Relaxed structures from a DFT study of the etch step COF2(g) → COF (on 1 Hf and 1 O) + F (on 2 Hf) (COF2 breaking its C-F bond) on bare amorphous HfO2

They can include metastable forms and reference structures, such as a clean host or a free molecule. Learned potentials proposed many of the starting structures, and made any amorphous part.

A slab (CF2H6Hf28O60), relaxed in r2SCAN+rVV10 with the first 49 atoms held:
97
Lattice="11.0452 0 0 -0.3012 10.8186 0 0 0 27.5" pbc="T T F"
H 3.936 6.808 6
O 4.147 7.473 6.655
H 0.503 1.544 7.021
H 2.618 3.776 7.005
O 1.034 0.885 7.479
O 1.971 3.436 7.627
H 6.892 8.544 7.691
O 1.544 9.102 7.869
O 9.528 8.735 8.066
Hf 3.057 7.979 8.209
H 4.377 10.627 8.22
O 2.018 6.307 8.3
O 4.565 9.685 8.312
O 6.901 8.257 8.61
Hf -0.088 9.996 8.559
O 10.165 4.413 8.75
Hf 2.333 1.742 8.914
O 4.261 1.958 8.916
Hf 1.026 4.792 8.981
H 6.879 6.044 8.958
O 9.872 0.572 9.287
O 6.962 5.309 9.578
O 7.571 2.533 9.751
Hf 8.725 8.243 9.782
O 1.72 0.124 9.932
Hf 5.617 9.168 10.042
O 1.548 3.061 10.13
Hf 8.717 4.309 10.109
O 3.958 7.954 10.117
Hf 5.618 2.347 10.356
O 9.403 6.454 10.389
O 10.53 9.066 10.431
O 5.564 0.263 10.567
Hf 8.797 1.012 10.78
O 7.66 9.826 10.836
O 0.983 5.385 10.872
O 5.046 4.194 10.951
O 6.887 7.56 10.973
O 9.74 2.813 11.215
Hf 6.206 5.764 11.69
O 1.466 8.172 11.661
Hf 0.733 10.249 11.7
Hf -0.152 6.857 11.828
Hf 0.517 3.438 11.92
O 7.726 4.499 11.956
O 4.279 2.079 12.061
O 6.846 1.814 12.203
Hf 3.387 7.977 12.179
O 5.192 9.052 12.168
O 9.954 0.191 12.289
O 4.153 6.131 12.333
O 1 1.501 12.385
O 2.823 10.183 12.515
Hf 5.117 0.287 12.631
O 10.301 5.05 12.604
Hf 3.984 3.961 12.729
O 9.414 8.085 12.842
Hf 7.379 8.722 12.753
O 2.01 4.159 13.17
O 6.751 6.894 13.416
Hf 7.422 3.097 13.643
O 5.737 4.43 13.638
O 6.661 10.445 13.582
O 0.473 9.926 13.761
O 0.49 6.822 13.923
Hf 10.759 1.042 14.035
O -0.06 3.131 14.202
O 3.043 8.121 14.258
O 8.758 1.665 14.401
O 4.427 0.317 14.5
O 3.781 2.926 14.535
Hf 10.342 5.132 14.591
O 8.36 4.697 14.698
Hf 10.238 8.567 14.801
O 7.907 8.667 14.947
Hf 2.316 10.167 14.87
Hf 1.921 3.335 15.046
O 1.565 1.267 15.138
O 6.285 2.463 15.198
Hf 7.535 6.514 15.203
Hf 7.645 10.787 15.27
Hf 2.003 6.818 15.373
O 9.671 10.45 15.441
O 3.354 5.243 15.455
O 9.539 6.774 15.629
Hf 5.056 4.148 15.772
O 0.877 4.983 15.849
O 0.961 8.521 15.885
Hf 4.921 1.052 16.312
O 6.22 5.708 16.355
F 5.018 8.388 16.482
O 6.641 0.146 16.7
O 3.187 10.476 16.661
O 4.455 2.828 17.118
O 3.124 7.529 17.224
C 4.095 8.211 17.377
F 4.45 8.708 18.51

A slab (CF2H6Hf28O60), relaxed in r2SCAN+rVV10 with the first 49 atoms held:
97
Lattice="11.0452 0 0 -0.3012 10.8186 0 0 0 27.5" pbc="T T F"
H 3.936 6.808 6
O 4.147 7.473 6.655
H 0.503 1.544 7.021
H 2.618 3.776 7.005
O 1.034 0.885 7.479
O 1.971 3.436 7.627
H 6.892 8.544 7.691
O 1.544 9.102 7.869
O 9.528 8.735 8.066
Hf 3.057 7.979 8.209
H 4.377 10.627 8.22
O 2.018 6.307 8.3
O 4.565 9.685 8.312
O 6.901 8.257 8.61
Hf -0.088 9.996 8.559
O 10.165 4.413 8.75
Hf 2.333 1.742 8.914
O 4.261 1.958 8.916
Hf 1.026 4.792 8.981
H 6.879 6.044 8.958
O 9.872 0.572 9.287
O 6.962 5.309 9.578
O 7.571 2.533 9.751
Hf 8.725 8.243 9.782
O 1.72 0.124 9.932
Hf 5.617 9.168 10.042
O 1.548 3.061 10.13
Hf 8.717 4.309 10.109
O 3.958 7.954 10.117
Hf 5.618 2.347 10.356
O 9.403 6.454 10.389
O 10.53 9.066 10.431
O 5.564 0.263 10.567
Hf 8.797 1.012 10.78
O 7.66 9.826 10.836
O 0.983 5.385 10.872
O 5.046 4.194 10.951
O 6.887 7.56 10.973
O 9.74 2.813 11.215
Hf 6.206 5.764 11.69
O 1.466 8.172 11.661
Hf 0.733 10.249 11.7
Hf -0.152 6.857 11.828
Hf 0.517 3.438 11.92
O 7.726 4.499 11.956
O 4.279 2.079 12.061
O 6.846 1.814 12.203
Hf 3.387 7.977 12.179
O 5.192 9.052 12.168
O 9.964 0.185 12.288
O 4.153 6.128 12.341
O 1.01 1.502 12.384
O 2.828 10.178 12.491
Hf 5.102 0.283 12.63
O 10.282 5.047 12.591
Hf 3.969 3.956 12.717
O 9.435 8.089 12.822
Hf 7.375 8.722 12.755
O 1.997 4.194 13.181
O 6.759 6.892 13.455
Hf 7.4 3.1 13.649
O 5.71 4.398 13.642
O 6.646 10.455 13.57
O 0.483 9.914 13.78
O 0.477 6.812 13.893
Hf 10.762 1.043 14.032
O -0.077 3.132 14.174
O 3.051 8.115 14.268
O 8.767 1.685 14.389
O 4.417 0.285 14.513
O 3.74 2.938 14.53
Hf 10.276 5.115 14.572
O 8.313 4.708 14.734
Hf 10.21 8.58 14.778
O 7.961 8.726 14.852
Hf 2.319 10.158 14.913
Hf 1.882 3.337 15.048
O 1.537 1.278 15.138
O 6.278 2.379 15.188
Hf 7.641 10.817 15.242
Hf 7.502 6.566 15.293
Hf 1.938 6.787 15.285
O 9.671 10.466 15.446
O 3.31 5.245 15.583
O 9.529 6.789 15.598
Hf 5.017 4.1 15.78
O 0.812 4.975 15.827
O 0.99 8.441 15.923
Hf 4.923 0.996 16.336
O 6.198 5.601 16.341
O 6.627 -0.001 16.697
O 3.108 10.559 16.682
O 4.486 2.771 17.14
F 5.074 8.24 17.138
O 7.252 7.903 17.279
C 6.231 8.338 17.715
F 6.114 8.896 18.874
